Relaxed structures: Pm-3m CsBr(110) on Pn-3m Cu2O(110)

3 cells of CsBr(110) on 3 of Cu2O(110), with [1-11] along [1-11]; the film is strained by −0.7% and −0.7% in the plane and +0.5% along its normal. The learned potential PET-MAD placed the film on the substrate, for up to three pairs of terminations. DFT then relaxed up to 6 Å on each side of the interface, with the rest of the substrate held and the rest of the film rigid, and the same atoms of each slab alone.

The interface (18 Br, 18 Cs, 96 Cu and 48 O atoms), relaxed in r2SCAN+rVV10:
180
Lattice="4.2398 5.996 0 -8.4796 5.996 0 0 0 53.76" pbc="T T F"
Cu -2.422 3.002 6.966
Cu 1.818 3.002 6.966
Cu -2.422 8.998 6.966
O -4.191 3.002 7.619
O 0.049 3.002 7.619
O -6.235 6.001 7.648
O -1.995 6.001 7.648
O 2.245 6.001 7.648
O -4.191 8.998 7.619
Cu -0.877 1.411 7.777
Cu -5.115 4.595 7.781
Cu -0.875 4.595 7.781
Cu -5.117 7.407 7.777
Cu -0.877 7.407 7.777
Cu -5.115 10.591 7.781
Cu -7.337 6.001 9.095
Cu -3.097 6.001 9.095
Cu 1.143 6.001 9.095
Cu -3.316 2.997 9.282
Cu 0.923 2.997 9.282
Cu -3.316 8.993 9.282
Cu -1 1.518 10.638
Cu -5.236 4.486 10.633
Cu -0.996 4.486 10.633
O -8.429 6.001 10.595
O -4.189 6.001 10.595
O 0.05 6.001 10.595
Cu -5.24 7.514 10.638
Cu -1 7.514 10.638
Cu -5.236 10.482 10.633
O -2.087 3.004 10.662
O -6.327 9 10.662
O -2.087 9 10.662
Cu -3.18 2.998 12.117
Cu 1.06 2.998 12.117
Cu -7.42 5.996 12.117
Cu -3.18 5.996 12.117
Cu 1.06 5.996 12.117
Cu -3.18 8.994 12.117
Cu -1.06 1.499 13.616
O -4.24 2.998 13.616
O 0 2.998 13.616
Cu -5.3 4.497 13.616
Cu -1.06 4.497 13.616
Cu 3.18 4.497 13.616
O -6.36 5.996 13.616
O -2.12 5.996 13.616
O 2.12 5.996 13.616
Cu -5.3 7.495 13.616
Cu -1.06 7.495 13.616
O -4.24 8.994 13.616
Cu -3.18 2.998 15.115
Cu 1.06 2.998 15.115
Cu -7.42 5.996 15.115
Cu -3.18 5.996 15.115
Cu 1.06 5.996 15.115
Cu -3.18 8.994 15.115
O 0 0 16.614
Cu -1.06 1.499 16.614
O -2.12 2.998 16.614
O 2.12 2.998 16.614
Cu -5.3 4.497 16.614
Cu -1.06 4.497 16.614
Cu 3.18 4.497 16.614
O -4.24 5.996 16.614
O 0 5.996 16.614
Cu -5.3 7.495 16.614
Cu -1.06 7.495 16.614
O -2.12 8.994 16.614
Cu -3.18 2.998 18.113
Cu 1.06 2.998 18.113
Cu -7.42 5.996 18.113
Cu -3.18 5.996 18.113
Cu 1.06 5.996 18.113
Cu -3.18 8.994 18.113
Cu -1.06 1.499 19.612
O -4.24 2.998 19.612
O 0 2.998 19.612
Cu -5.3 4.497 19.612
Cu -1.06 4.497 19.612
Cu 3.18 4.497 19.612
O -6.36 5.996 19.612
O -2.12 5.996 19.612
O 2.12 5.996 19.612
Cu -5.3 7.495 19.612
Cu -1.06 7.495 19.612
O -4.24 8.994 19.612
Cu -3.18 2.998 21.111
Cu 1.06 2.998 21.111
Cu -7.42 5.996 21.111
Cu -3.18 5.996 21.111
Cu 1.06 5.996 21.111
Cu -3.18 8.994 21.111
O 0 0 22.61
Cu -1.06 1.499 22.61
O -2.12 2.998 22.61
O 2.12 2.998 22.61
Cu -5.3 4.497 22.61
Cu -1.06 4.497 22.61
Cu 3.18 4.497 22.61
O -4.24 5.996 22.61
O 0 5.996 22.61
Cu -5.3 7.495 22.61
Cu -1.06 7.495 22.61
O -2.12 8.994 22.61
Cu -3.18 2.998 24.109
Cu 1.06 2.998 24.109
Cu -7.42 5.996 24.109
Cu -3.18 5.996 24.109
Cu 1.06 5.996 24.109
Cu -3.18 8.994 24.109
Cu -1.063 1.532 25.549
O 0.005 3.033 25.6
Cu -5.265 4.468 25.58
Cu -1.064 4.528 25.586
Cu 3.181 4.499 25.552
O -6.322 5.973 25.572
O -2.152 6.007 25.62
O 2.129 6.013 25.584
Cu -5.271 7.481 25.578
Cu -1.047 7.48 25.603
O -4.23 8.995 25.61
O 0.037 8.966 25.622
Cu -7.523 6.034 26.967
Cu 1.123 3.003 27.07
Cu -3.269 5.928 27.095
Cu 1.07 6 27.101
Cu -3.16 8.935 27.115
Cu -3.192 3.094 27.169
Cu 3.124 4.47 28.213
Cu -1.196 1.731 28.312
O 3.958 6.114 28.342
Cu -5.422 4.418 28.392
Cu -5.417 7.29 28.377
Cu -0.929 7.486 28.371
Cu -1.027 4.61 28.555
O -6.278 8.911 28.593
O -2.127 8.867 28.605
O -2.202 3.203 28.704
O -4.285 5.867 28.659
O 0.149 6.018 28.665
Cu -7.329 5.788 29.538
Cu 0.613 2.808 29.623
Cu -2.687 6.358 29.586
Cs 1.805 5.963 31.102
Cs -3.748 3.655 31.217
Cs -4.968 8.2 31.602
Br -6.993 5.145 31.722
Br -1.734 6.774 31.685
Br -0.204 2.873 31.77
Br 1.206 7.918 34.526
Br 2.665 4.002 34.595
Cs -0.913 4.931 34.647
Br -4.413 5.982 34.647
Cs 0.526 0.963 34.686
Cs -2.253 8.969 34.66
Br -0.176 2.964 37.648
Cs -3.709 3.963 37.648
Cs 1.944 5.962 37.648
Br -1.589 6.961 37.648
Cs -5.123 7.96 37.648
Br -3.003 10.958 37.648
Cs 0.53 0.965 40.684
Br 2.65 3.963 40.684
Cs -0.883 4.962 40.684
Br -4.416 5.962 40.684
Br 1.237 7.96 40.684
Cs -2.296 8.96 40.684
Br -0.173 2.965 43.745
Cs -3.7 3.969 43.729
Cs 1.953 5.967 43.729
Br -1.586 6.962 43.745
Cs -5.113 7.966 43.729
Br -3 10.96 43.745
Cs 0.529 0.964 46.757
Br 2.645 3.961 46.777
Cs -0.884 4.961 46.757
Br -4.421 5.96 46.777
Br 1.232 7.958 46.777
Cs -2.297 8.958 46.757

The strained slab of Pm-3m CsBr(110) alone (18 Br and 18 Cs atoms), relaxed in r2SCAN+rVV10:
36
Lattice="4.2398 5.996 0 -8.4796 5.996 0 0 0 28.8" pbc="T T F"
Br -0.179 2.968 6.789
Cs -3.709 3.962 6.812
Cs 1.939 5.964 6.803
Br -1.596 6.963 6.792
Cs -5.128 7.964 6.794
Br -3.004 10.961 6.784
Cs 0.533 0.958 9.838
Br 2.65 3.965 9.827
Cs -0.883 4.962 9.836
Br -4.414 5.968 9.826
Br 1.239 7.957 9.818
Cs -2.295 8.962 9.835
Br -0.178 2.962 12.887
Cs -3.711 3.962 12.887
Cs 1.942 5.96 12.887
Br -1.592 6.96 12.887
Cs -5.125 7.959 12.887
Br -3.005 10.957 12.887
Cs 0.528 0.964 15.923
Br 2.648 3.962 15.923
Cs -0.885 4.961 15.923
Br -4.418 5.96 15.923
Br 1.235 7.959 15.923
Cs -2.298 8.958 15.923
Br -0.175 2.964 18.984
Cs -3.702 3.967 18.968
Cs 1.951 5.966 18.968
Br -1.588 6.961 18.984
Cs -5.115 7.965 18.968
Br -3.002 10.958 18.984
Cs 0.527 0.962 21.996
Br 2.643 3.959 22.016
Cs -0.886 4.96 21.996
Br -4.423 5.958 22.016
Br 1.23 7.957 22.016
Cs -2.3 8.957 21.996
